Relaxed structures: amorphous SiO2/HfO2 with an oxide layer of 75% Te and 25% B

Each slab has the added oxide between SiO2 below and HfO2 above. Learned potentials melted, quenched and relaxed it. DFT then relaxed only its middle, for up to 12 steps.

A slab (B2Hf24O111Si24Te6), relaxed in r2SCAN:
167
Lattice="10.5 0 0 0 10.5 0 0 0 30" pbc="T T F"
O 7.592 0.254 5.399
O 5.003 0.852 5.39
O 8.409 8.034 5.404
O 10.147 10.115 5.625
O 2.281 0.068 5.676
O 4.732 4.597 5.839
O 7.334 5.437 5.777
O 6.743 2.852 5.945
Si 8.635 9.6 5.927
Si 6.46 1.243 6.059
O 3.147 2.494 6.143
O 2.041 4.934 6.113
Si 3.574 0.929 6.188
O 9.927 5.965 6.209
Si 8.407 6.592 6.235
Si 6.264 4.363 6.394
Si 3.355 4.049 6.528
Si 0.918 10.482 6.574
Si 0.693 5.272 6.981
O 0.814 1.424 7.296
O 8.428 9.501 7.536
O 0.218 3.897 7.645
O 3.861 0.274 7.663
O 6.341 0.931 7.652
O 7.872 6.981 7.727
O 5.873 8.886 7.843
O 0.94 9.397 7.778
O 6.105 4.55 8.026
O 3.555 4.084 8.153
O 1.153 6.205 8.208
Si 7.405 8.448 8.232
Si 5.293 10.36 8.304
Si 0.314 2.493 8.386
O 9.287 2.164 8.78
O 3.163 8.257 8.845
Si 4.897 4.13 9.067
O 4.777 5.996 9.129
Si 1.759 9.034 9.091
O 4.941 2.422 9.274
O 1.276 2.638 9.698
Si 1.186 6.538 9.8
Si 3.934 7.118 9.774
O 5.106 0.156 9.88
O 0.749 8.082 9.932
O 7.364 8.537 9.87
O 1.988 10.338 9.995
B 4.559 1.438 10.069
Si 8.751 2.162 10.325
O 7.429 3.027 10.383
O 2.649 6.389 10.495
O 5.152 4.239 10.758
O 4.815 8.019 10.82
O 0.328 5.739 10.932
O 8.639 0.707 11.118
O 3.619 1.532 11.084
Si 6.359 8.373 11.129
Si 0.894 2.718 11.262
O 9.801 2.947 11.318
Si 2.483 0.433 11.379
Si 6.3 3.388 11.466
O 1.243 1.305 11.995
O 6.93 7.099 11.984
O 6.322 9.691 12.103
O 5.956 1.972 12.192
O 1.551 3.841 12.211
Si 0.978 5.347 12.363
O 2.845 9.783 12.461
O 6.904 4.396 12.609
Si 6.17 0.566 12.944
Te 9.303 0.49 12.978
Si 6.516 5.919 12.963
O 2.169 6.079 13.218
O 9.456 9.229 13.156
O 10.131 5.401 13.316
O 4.944 6.001 13.342
O 7.541 0.75 13.823
O 4.92 0.424 13.992
Si 3.525 5.733 14.061
Te 3.615 9.52 14.176
O 7.45 6.194 14.333
O 3.548 4.166 14.579
O 8.822 3.796 14.905
Te 9.166 5.691 14.9
O 2.396 10.346 15.198
O 3.478 6.808 15.268
Te 2.271 3.266 15.68
Te 7.488 3.316 16.312
B 4.035 6.985 16.524
O 3.376 2.246 16.724
O 1.993 4.776 16.741
O 8.054 5.054 16.929
Te 0.052 9.676 16.893
O 8.661 2.074 17.014
O 4.069 8.263 17.014
O 9.043 8.579 17.11
O 4.465 5.913 17.262
O 1.134 8.491 17.851
O 9.925 0.143 18.467
Hf 3.233 5.048 18.517
O 4.545 0.089 18.596
O 2.003 0.204 18.648
O 7.106 3.389 18.629
Hf 3.186 8.955 18.627
O 4.511 3.46 18.665
O 1.963 3.364 18.823
O 7.121 7.064 18.812
Hf 3.354 1.763 18.88
Hf 8.279 5.284 18.948
O 7.403 10.459 18.933
Hf 8.51 1.778 19.104
O 2.573 6.931 19.053
Hf 8.449 8.639 19.109
O 9.716 6.612 19.234
O 9.561 3.759 19.289
O 4.684 8.616 20.09
Hf 0.71 0.017 20.237
Hf 5.763 3.488 20.234
O 4.64 5.368 20.229
Hf 0.902 7.153 20.192
Hf 5.816 10.466 20.201
Hf 0.713 3.359 20.32
Hf 5.795 6.992 20.34
O 9.986 8.841 20.377
O 9.966 1.623 20.497
O 4.711 1.735 20.489
O 2.014 1.703 20.743
O 7.209 1.83 20.707
O 1.541 5.235 20.707
O 7.219 5.19 20.71
O 2.019 8.884 20.67
O 7.16 8.719 20.792
O 0.778 0.001 22.383
O 6.026 0.005 22.395
O 0.782 3.506 22.383
O 6.031 3.509 22.393
O 0.78 7.01 22.387
O 6.027 7.012 22.399
O 3.307 0.003 22.589
O 8.554 0.002 22.591
O 3.311 3.505 22.584
O 8.558 3.507 22.588
O 3.31 7.005 22.581
O 8.556 7.007 22.587
Hf 2.198 1.754 22.866
Hf 7.446 1.754 22.877
Hf 2.196 5.254 22.865
Hf 7.444 5.255 22.88
Hf 2.193 8.753 22.868
Hf 7.44 8.755 22.882
Hf 4.779 0.003 23.98
Hf 10.034 0.001 23.972
Hf 4.781 3.503 23.977
Hf 10.036 3.503 23.971
Hf 4.775 7.004 23.98
Hf 10.031 7.003 23.973
O 0.829 1.751 24.336
O 6.076 1.756 24.348
O 0.829 5.25 24.34
O 0.829 8.756 24.346
O 3.634 1.755 24.4
O 8.889 1.755 24.4
O 3.632 5.257 24.397
O 6.075 5.252 24.355
O 8.888 5.257 24.402
O 3.632 8.751 24.4
O 6.076 8.759 24.36
O 8.887 8.752 24.404

A slab (B2Hf24O111Si24Te6), relaxed in r2SCAN:
167
Lattice="10.5 0 0 0 10.5 0 0 0 30" pbc="T T F"
O 1.678 7.81 5.318
O 2.26 10.498 5.551
O 1.025 2.388 5.761
O 1.518 5.007 5.816
O 9.948 6.637 5.783
O 4.038 8.484 5.97
O 7.526 5.428 6.089
Si 1.042 6.544 6.099
Si 2.509 8.99 6.076
Si 2.102 1.363 6.426
O 3.497 2.172 6.416
O 5.747 3.474 6.491
Si 0.705 3.779 6.535
O 9.637 4.157 6.509
O 5.216 6.1 6.451
O 5.687 0.768 6.576
Si 9.001 5.64 6.638
Si 6.244 4.941 6.936
Si 4.978 2.168 7.03
Si 4.938 7.596 6.979
O 6.199 8.6 7.251
O 2.074 9.091 7.629
O 1.365 6.654 7.699
Si 6.011 10.142 7.717
O 1.629 1.094 7.974
O 0.963 3.523 8.138
O 8.922 6.267 8.129
O 4.189 7.248 8.347
O 7.383 0.137 8.385
O 9.574 1.588 8.434
O 6.573 4.87 8.544
Si 1.471 7.997 8.624
O 4.911 2.234 8.673
O 4.709 10.22 8.743
Si 0.591 2.062 8.778
O 10.448 8.305 9.051
Si 8.236 1.189 9.253
O 7.47 2.574 9.398
Si 9.382 7.125 9.441
Si 4.671 0.992 9.74
Si 6.929 3.991 9.856
Si 3.781 7.219 9.884
O 2.261 7.741 9.98
O 3.74 5.623 10.11
O 8.072 7.561 10.308
O 3.22 0.95 10.437
O 0.902 2.154 10.363
O 8.737 0.506 10.631
O 10.284 6.299 10.561
O 5.632 3.858 10.803
O 8.06 4.63 10.817
O 5.807 0.889 10.86
O 4.59 8.121 10.924
Si 2.297 2 11.207
O 3.08 3.427 11.174
Si 4.245 4.529 11.174
Te 0.841 5.074 11.478
Si 7.927 7.723 11.949
Si 8.803 0.03 12.174
O 8.953 8.914 12.322
Si 8.341 4.742 12.432
O 4.344 5.371 12.523
O 6.476 8.122 12.523
Si 4.91 8.494 12.476
O 1.549 9.491 12.542
O 9.98 4.435 12.603
O 1.776 6.146 12.744
O 8.248 6.342 12.732
O 2.027 1.785 12.755
O 7.414 0.401 12.918
Te 5.704 1.166 12.93
O 9.943 0.787 13.011
O 4.729 10.02 13.025
O 7.468 3.741 13.301
Si 3.3 6.194 13.446
O 3.916 7.683 13.463
Te 1.194 0.252 13.745
O 4.798 3.316 14.157
O 3.313 5.517 14.883
O 6.198 1.204 15.037
Hf 6.709 3.468 15.249
Si 3.977 4.07 15.323
O 1.389 9.218 15.565
O 0.695 4.604 15.749
O 8.131 4.801 15.673
O 8.264 9.388 15.684
O 2.714 3.211 15.917
Te 8.952 7.673 16.048
B 1.387 3.491 16.142
O 5.224 4.29 16.343
Hf 7.372 0.458 16.492
O 8.024 2.325 16.537
O 0.582 2.604 16.828
Hf 9.554 4.101 16.826
Te 2.604 9.677 16.868
O 7.537 7.034 17.1
O 10.032 8.142 17.439
O 5.457 8.169 17.655
B 6.338 7.145 17.754
O 2.464 8.093 17.924
O 1.679 0.284 18.006
O 6.446 0.435 18.222
O 9.866 5.551 18.235
O 9.218 0.581 18.467
O 5.889 6.084 18.549
O 6.112 3.153 18.694
O 9.33 3.153 18.656
O 2.454 5.798 18.74
Hf 0.733 7.038 18.771
Hf 0.56 1.801 18.907
Te 4.297 2.131 18.885
O 2.416 2.721 18.966
Hf 4.097 7.165 18.994
Hf 7.734 2.011 19.14
O 0.304 8.478 19.945
O 7.678 8.758 19.853
Hf 6.039 9.775 20.122
O 4.268 3.53 20.215
Hf 2.343 4.435 20.229
Hf 6.11 4.737 20.18
Hf 9.412 4.666 20.203
O 4.45 8.626 20.16
Hf 9.397 9.789 20.154
O 4.596 0.928 20.322
O 0.587 3.432 20.323
O 7.636 0.727 20.645
O 0.376 0.768 20.553
O 7.74 3.434 20.562
O 0.637 5.938 20.569
O 4.278 5.937 20.616
O 7.755 5.916 20.588
O 9.445 10.065 22.249
O 2.443 4.809 22.262
O 5.946 4.809 22.263
O 9.446 4.811 22.265
O 2.445 10.059 22.25
O 5.942 10.062 22.251
O 2.444 2.086 22.445
O 5.944 2.086 22.449
O 9.444 2.09 22.447
O 9.445 7.336 22.445
O 2.445 7.333 22.456
O 5.946 7.334 22.455
Hf 0.694 0.971 22.733
Hf 4.193 0.97 22.731
Hf 7.695 0.972 22.732
Hf 0.694 6.219 22.746
Hf 4.195 6.219 22.747
Hf 7.695 6.218 22.747
Hf 2.445 3.552 23.841
Hf 5.945 3.551 23.843
Hf 9.445 3.552 23.845
Hf 2.445 8.808 23.838
Hf 5.946 8.808 23.837
Hf 9.445 8.806 23.832
O 0.696 4.845 24.218
O 4.193 4.845 24.216
O 7.694 4.845 24.219
O 0.694 10.098 24.203
O 4.193 10.099 24.204
O 7.691 10.098 24.201
O 0.695 2.402 24.264
O 4.193 2.403 24.261
O 7.694 2.403 24.265
O 0.69 7.658 24.267
O 4.195 7.658 24.27
O 7.699 7.659 24.267

A slab (B2Hf24O111Si24Te6), relaxed in r2SCAN:
167
Lattice="10.5 0 0 0 10.5 0 0 0 30" pbc="T T F"
O 0.426 2.668 5.333
O 5.72 2.302 5.398
O 3.056 2.138 5.455
O 8.345 2.953 5.486
O 6.562 4.777 5.964
Si 6.883 3.196 6.093
Si 4.426 1.811 6.246
Si 9.728 3.36 6.194
Si 1.737 2.535 6.289
O 10.031 4.957 6.319
O 4.343 6.039 6.288
O 3.531 8.483 6.366
O 1.696 6.511 6.467
O 4.562 0.267 6.623
Si 3.181 6.99 6.868
Si 5.746 5.693 7.013
O 1.871 3.975 7.057
Si 0.891 5.282 7.159
O 1.403 1.349 7.365
O 6.633 6.939 7.501
Si 4.098 9.515 7.489
O 4.299 2.592 7.669
O 6.863 2.815 7.688
O 9.836 2.84 7.748
O 9.449 0.381 8.223
Si 0.095 1.511 8.321
O 5.412 4.876 8.374
O 5.341 8.984 8.378
Si 5.512 3.273 8.488
O 3.284 7.019 8.503
O 7.892 8.933 8.55
O 2.936 9.624 8.641
O 0.522 5.616 8.697
Si 6.588 8.017 8.705
O 0.808 8.012 9.335
Si 2.452 8.197 9.334
Si 8.573 10.132 9.385
Si 0.017 6.615 9.839
O 7.438 0.694 9.885
O 0.599 1.735 9.851
O 5.706 3.141 10.058
O 6.56 7.333 10.128
O 8.96 6.535 10.186
O 4.939 0.699 10.843
O 9.364 9.704 10.77
O 2.838 7.98 10.904
O 2.673 2.949 11.137
Si 6.535 0.876 11.201
Si 1.496 1.822 11.175
O 0.888 6.159 11.188
Si 7.513 6.788 11.347
O 2.283 0.419 11.509
Si 6.258 3.754 11.47
O 7.224 5.081 11.538
Si 1.733 7.352 11.926
Si 3.849 0.373 12.008
O 6.905 2.3 11.954
Si 9.611 8.94 12.214
O 6.818 10.103 12.197
O 4.899 4.063 12.305
O 8.612 7.667 12.309
O 0.664 8.482 12.309
O 0.445 2.269 12.414
Si 3.563 3.189 12.514
O 6.221 7.395 12.46
Te 9.963 3.936 12.618
O 4.349 9.508 12.742
Si 5.903 8.896 12.875
O 3.95 1.663 13.034
O 2.474 6.73 13.231
O 2.562 3.863 13.546
O 9.559 9.905 13.539
O 8.621 3.315 13.751
O 0.312 4.937 13.961
O 6.261 9.061 14.481
Te 2.067 5.534 14.655
O 8.034 0.794 15.017
O 6.675 3.304 15.123
B 8.039 3.486 15.052
Si 9.476 10.459 15.051
Te 6.234 0.302 15.282
O 0.869 6.804 15.546
Te 2.131 1.916 15.626
O 0.125 0.988 15.665
O 3.938 3.12 15.828
O 8.835 3.814 16.072
O 9.407 9.433 16.302
O 1.204 3.322 16.4
Te 5.467 3.568 16.78
B 0.93 6.556 16.922
O 6.413 9.915 16.897
O 2.723 0.863 17.071
O 5.846 1.817 17.32
O 2.166 6.24 17.438
Hf 9.9 3.108 17.588
O 10.272 6.538 17.633
O 8.655 1.557 17.825
Te 6.57 7.265 17.831
O 5.069 6.228 17.968
Hf 9.829 10.461 17.966
O 0.641 1.573 18.628
Hf 6.406 0.384 18.733
O 4.171 3.906 18.761
O 8.571 4.165 18.855
O 0.985 9.491 18.878
Hf 2.392 0.526 19.047
O 0.672 4.178 18.985
O 5.993 8.614 19.035
O 8.241 9.821 19
O 4.41 0.054 19.203
Hf 3.048 5.715 19.16
O 7.788 6.848 19.287
Hf 9.836 5.812 19.445
O 1.295 6.599 19.928
O 6.358 2.011 20.026
O 3.861 7.214 20.139
O 2.655 1.98 20.414
Hf 0.787 2.987 20.594
Hf 4.547 3.211 20.568
Hf 7.971 3.235 20.566
Hf 0.887 8.416 20.64
Hf 8.11 8.607 20.6
Hf 4.523 8.935 20.558
O 9.566 2.051 20.696
O 9.637 7.303 20.808
O 2.926 4.545 20.98
O 2.632 9.69 20.956
O 6.205 4.364 21.082
O 9.758 4.555 21.138
O 9.778 9.713 21.089
O 6.365 9.755 21.103
O 1.004 3.349 22.718
O 4.506 3.349 22.715
O 8.014 3.346 22.718
O 1.004 8.6 22.707
O 4.505 8.601 22.708
O 8.009 8.596 22.71
O 1.004 0.627 22.902
O 4.508 0.627 22.904
O 8.007 0.624 22.899
O 1.002 5.874 22.91
O 4.503 5.873 22.911
O 8.006 5.873 22.91
Hf 2.751 4.759 23.201
Hf 6.254 4.761 23.202
Hf 9.754 4.756 23.205
Hf 2.754 10.012 23.188
Hf 6.256 10.01 23.191
Hf 9.755 10.006 23.188
Hf 1.004 2.092 24.297
Hf 4.507 2.095 24.297
Hf 8.007 2.089 24.297
Hf 1.003 7.348 24.294
Hf 4.502 7.349 24.294
Hf 8.005 7.346 24.296
O 2.754 0.945 24.716
O 6.259 0.945 24.72
O 9.753 0.94 24.718
O 2.756 3.386 24.672
O 6.254 3.387 24.671
O 9.755 3.383 24.68
O 2.751 6.199 24.724
O 6.254 6.201 24.724
O 9.752 6.197 24.727
O 2.751 8.64 24.66
O 6.251 8.641 24.666
O 9.755 8.639 24.666

A slab (B2Hf24O111Si24Te6), relaxed in r2SCAN:
167
Lattice="10.5 0 0 0 10.5 0 0 0 30" pbc="T T F"
O 8.34 2.939 5.381
O 9.342 5.638 5.62
O 2.795 9.296 5.811
O 0.24 7.899 5.945
O 4.373 0.968 5.969
O 0.444 3.66 5.979
Si 9.357 4.074 6.067
O 2.63 5.498 6.085
O 7.881 7.636 6.341
O 5.598 9.187 6.391
O 5.832 3.13 6.509
Si 9.432 7.019 6.488
Si 4.148 9.952 6.516
O 2.979 3.093 6.586
Si 1.805 4.212 6.711
O 5.072 6.774 6.679
Si 1.552 8.604 6.684
Si 4.413 2.364 6.817
Si 7.42 2.819 6.789
Si 6.339 7.835 6.955
Si 3.541 6.37 7.134
O 8.438 3.956 7.465
O 2.469 7.542 7.548
O 0.802 9.751 7.547
O 7.462 1.465 7.723
O 9.897 6.681 8.028
O 3.784 10.035 8.109
O 1.189 4.68 8.168
O 4.423 2.023 8.406
O 3.766 5.393 8.409
O 6.7 7.83 8.533
Si 0.62 0.262 8.787
O 9.77 1.144 8.773
O 1.883 1.278 8.787
Si 3.447 0.871 8.97
Si 0.252 5.694 9.029
Si 8.202 1.289 9.177
O 1.117 6.875 9.733
O 7.63 0.01 9.939
O 7.872 2.616 10
Si 4.096 5.297 10.044
Si 6.585 7.236 10.015
O 9.964 4.895 10.195
O 0.686 9.937 10.199
O 5.357 6.27 10.256
O 7.952 6.457 10.32
O 3.655 0.767 10.564
O 4.575 3.861 10.687
Si 2.143 7.247 10.94
O 3.321 8.336 10.91
O 2.876 5.757 11.016
O 6.509 8.463 11.066
Si 8.858 5.511 11.212
O 9.099 8.764 11.221
Si 7.691 9.544 11.227
Si 0.117 9.209 11.525
Si 7.835 2.832 11.588
O 1.409 1.807 11.875
O 7.932 4.392 11.888
Si 2.903 1.127 11.952
O 9.23 2.105 12.047
O 1.012 7.939 11.962
O 6.378 2.412 12.138
Si 4.975 3.246 12.15
O 9.527 6.213 12.515
O 7.485 10.398 12.557
O 3.849 2.224 12.689
O 10.441 10.226 12.815
O 2.746 10.282 12.834
Te 4.026 8.754 12.877
Te 0.047 1.547 13.277
O 5.093 4.45 13.252
O 3.118 7.327 13.502
Te 0.317 5.692 13.827
Si 7.737 10.449 14.16
O 8.626 1.286 14.498
O 10.089 4.138 14.51
O 8.498 9.081 14.544
O 6.293 0.074 14.806
O 4.159 9.462 14.873
O 7.434 4.271 14.979
Te 5.717 4.948 14.984
O 10.233 7.013 15.002
B 5.044 10.383 15.281
Si 9.194 8.124 15.65
Hf 8.558 2.852 16.046
O 4.886 3.712 16.073
O 8.002 7.171 16.234
O 4.581 0.742 16.279
O 10.289 2.03 16.594
O 10.049 8.966 16.687
Te 2.557 0.376 16.769
O 6.985 2.072 16.772
B 7.008 7.438 17.131
O 6.273 8.57 17.11
Hf 5.229 2.327 17.693
O 3.236 9.55 17.906
O 3.175 1.613 18.08
O 6.781 6.493 18.13
O 1.105 0.298 18.202
O 8.841 3.545 18.152
O 1.295 7.347 18.342
O 3.857 4.017 18.483
O 9.059 0.251 18.593
Hf 10.305 2.054 18.564
O 1.015 3.762 18.578
Te 0.162 5.71 18.629
Hf 5.125 9.166 18.644
O 4.233 7.234 18.722
O 9.286 7.344 18.7
Hf 10.368 9.09 18.7
O 5.934 0.593 18.923
O 6.237 3.551 18.959
Hf 5.152 5.429 19.082
O 6.63 8.819 19.95
Hf 7.705 0.161 20.001
Hf 2.498 0.415 19.983
Hf 2.526 3.656 19.969
Hf 7.892 3.878 19.953
Hf 7.814 7.201 20.031
Hf 2.6 7.445 19.965
O 1.362 5.664 20.143
O 1.179 1.913 20.216
O 1.355 9.13 20.165
O 9.22 5.438 20.319
O 8.745 2.053 20.394
O 3.902 9.183 20.437
O 3.764 2.032 20.522
O 6.644 5.567 20.462
O 9.063 9.073 20.489
O 3.798 5.512 20.556
O 2.667 0.301 22.13
O 7.918 0.301 22.12
O 2.667 3.8 22.129
O 7.919 3.799 22.119
O 2.669 7.299 22.13
O 7.92 7.299 22.119
O 5.193 0.295 22.324
O 10.445 0.295 22.321
O 5.193 3.795 22.324
O 10.446 3.797 22.319
O 5.194 7.294 22.323
O 10.447 7.297 22.317
Hf 4.08 2.046 22.616
Hf 9.332 2.046 22.604
Hf 4.08 5.545 22.616
Hf 9.332 5.546 22.604
Hf 4.081 9.045 22.614
Hf 9.333 9.045 22.604
Hf 1.415 0.294 23.712
Hf 6.669 0.294 23.706
Hf 1.415 3.795 23.712
Hf 6.669 3.794 23.706
Hf 1.415 7.295 23.711
Hf 6.669 7.294 23.705
O 0.269 2.045 24.132
O 2.71 2.049 24.088
O 5.523 2.044 24.137
O 7.962 2.048 24.076
O 0.268 5.546 24.133
O 2.709 5.545 24.087
O 5.522 5.545 24.137
O 7.962 5.547 24.074
O 0.268 9.044 24.134
O 2.71 9.048 24.086
O 5.522 9.044 24.137
O 7.961 9.047 24.074

A slab (B2Hf24O111Si24Te6), relaxed in r2SCAN:
167
Lattice="10.5 0 0 0 10.5 0 0 0 30" pbc="T T F"
O 9.453 3.037 5.344
O 6.88 1.986 5.355
O 0.9 5.006 5.448
O 8.8 5.603 5.569
O 7.811 8.13 5.59
O 8.746 0.333 5.728
O 3.539 5.602 5.746
O 6.226 5.941 5.848
Si 8.409 1.913 5.931
O 4.389 0.881 6.007
Si 9.922 4.499 5.964
O 1.839 7.519 5.958
O 4.967 3.49 6.053
Si 2.026 5.938 6.212
Si 7.684 6.596 6.191
Si 5.539 1.998 6.277
O 10.185 8.838 6.277
Si 8.664 9.329 6.338
O 2.057 10.131 6.259
Si 4.941 5.082 6.364
Si 1.22 8.806 6.701
Si 3.386 0.126 7.048
O 8.416 2.32 7.502
O 10.035 4.465 7.593
O 3.985 9.291 7.734
O 5.978 1.661 7.823
O 1.813 5.718 7.813
O 7.998 6.759 7.805
O 8.048 9.364 7.858
O 4.933 5.23 7.968
O 3.024 1.074 8.292
O 1.264 8.725 8.323
O 1.68 3.224 8.39
Si 0.859 4.606 8.507
O 5.887 7.891 8.517
Si 7.259 2.281 8.617
Si 7.469 8.053 8.658
Si 4.512 8.521 9.035
Si 2.798 2.382 9.174
O 6.758 3.711 9.195
Si 5.267 4.352 9.274
O 4.171 3.179 9.411
O 10.135 10.426 9.499
O 3.577 7.303 9.579
Si 0.73 9.239 9.738
O 7.858 1.407 9.822
O 0.514 4.908 10.058
O 7.773 8.167 10.235
O 4.829 9.448 10.338
Si 9.171 0.771 10.5
O 5.159 5.353 10.534
O 2.218 2.035 10.623
O 0.073 8.008 10.563
O 1.924 9.79 10.687
Si 3.947 6.373 10.873
O 10.078 1.904 11.204
O 2.687 5.515 11.36
Si 1.154 5.053 11.554
O 8.593 10.281 11.635
Si 7.871 8.835 11.714
Si 1.09 2.117 11.764
Si 4.831 8.957 11.898
O 4.456 7.381 12.028
Si 10.479 7.721 12.171
Si 2.048 9.918 12.321
O 1.102 3.632 12.351
O 0.364 6.171 12.41
O 6.396 9.071 12.391
O 8.912 7.94 12.59
O 3.637 9.765 12.662
O 1.473 0.887 12.768
O 1.045 8.744 12.895
Te 7.963 1.039 14.588
O 6.348 1.757 15.289
O 9.775 4.839 15.438
O 7.88 9.77 15.375
O 9.327 1.746 15.535
O 2.304 4.952 15.547
O 4.913 9.544 15.474
O 2.718 10.347 15.546
O 8.193 6.985 15.659
Te 6.536 8.356 15.659
B 4.066 0.015 15.909
Te 7.914 5.183 15.994
Te 0.812 3.883 16.122
O 5.039 5.798 16.197
Te 3.346 6.359 16.548
O 4.5 1.111 16.586
B 5.852 1.446 16.602
Te 1.129 10.271 16.619
O 6.642 8.444 17.479
O 1.498 1.271 17.629
O 6.655 1.479 17.63
O 1.656 8.731 17.564
O 0.692 4.762 17.689
O 7.846 5.285 17.827
O 3.108 5.851 18.324
O 2.83 3.1 19.42
O 8.026 10.222 19.434
O 8.079 3.077 19.478
O 5.563 3.224 19.462
O 5.952 6.646 19.534
O 0.672 6.704 19.549
Hf 6.77 8.61 19.545
O 0.261 10.175 19.462
O 5.498 10.18 19.474
O 0.341 3.096 19.573
Hf 6.896 4.743 19.615
Hf 1.627 4.766 19.577
Hf 1.564 8.595 19.65
O 2.791 10.236 19.56
Hf 6.877 1.421 19.683
Hf 1.658 1.44 19.797
O 8.461 8.12 20.653
O 8.472 5.121 20.843
O 3.219 8.139 20.771
O 3.216 5.09 20.916
Hf 9.438 10.155 20.949
Hf 9.472 3.13 20.977
Hf 4.232 3.186 20.953
Hf 4.536 6.621 21.01
Hf 9.79 6.65 21.032
Hf 4.229 10.192 20.99
O 8.371 1.385 21.244
O 3.127 1.459 21.291
O 0.386 1.352 21.447
O 5.639 1.418 21.399
O 0.479 4.876 21.427
O 5.713 8.466 21.426
O 5.739 4.866 21.454
O 0.428 8.478 21.455
O 4.539 3.158 23.108
O 9.788 3.154 23.099
O 4.539 6.659 23.106
O 9.787 6.657 23.099
O 4.54 10.161 23.107
O 9.789 10.158 23.103
O 1.819 3.16 23.295
O 7.068 3.161 23.301
O 1.818 6.658 23.299
O 7.068 6.662 23.306
O 1.82 10.157 23.298
O 7.069 10.163 23.302
Hf 0.704 1.408 23.58
Hf 5.954 1.411 23.59
Hf 0.706 4.907 23.581
Hf 5.956 4.911 23.591
Hf 0.706 8.408 23.583
Hf 5.957 8.412 23.589
Hf 3.29 3.158 24.69
Hf 8.544 3.158 24.688
Hf 3.292 6.657 24.691
Hf 8.546 6.659 24.691
Hf 3.292 10.158 24.69
Hf 8.543 10.16 24.69
O 2.147 1.411 25.106
O 4.59 1.408 25.067
O 7.398 1.412 25.115
O 9.842 1.409 25.059
O 2.147 4.908 25.112
O 4.59 4.91 25.066
O 7.4 4.909 25.117
O 9.842 4.906 25.056
O 2.148 8.409 25.113
O 4.59 8.408 25.063
O 7.4 8.415 25.117
O 9.842 8.403 25.059
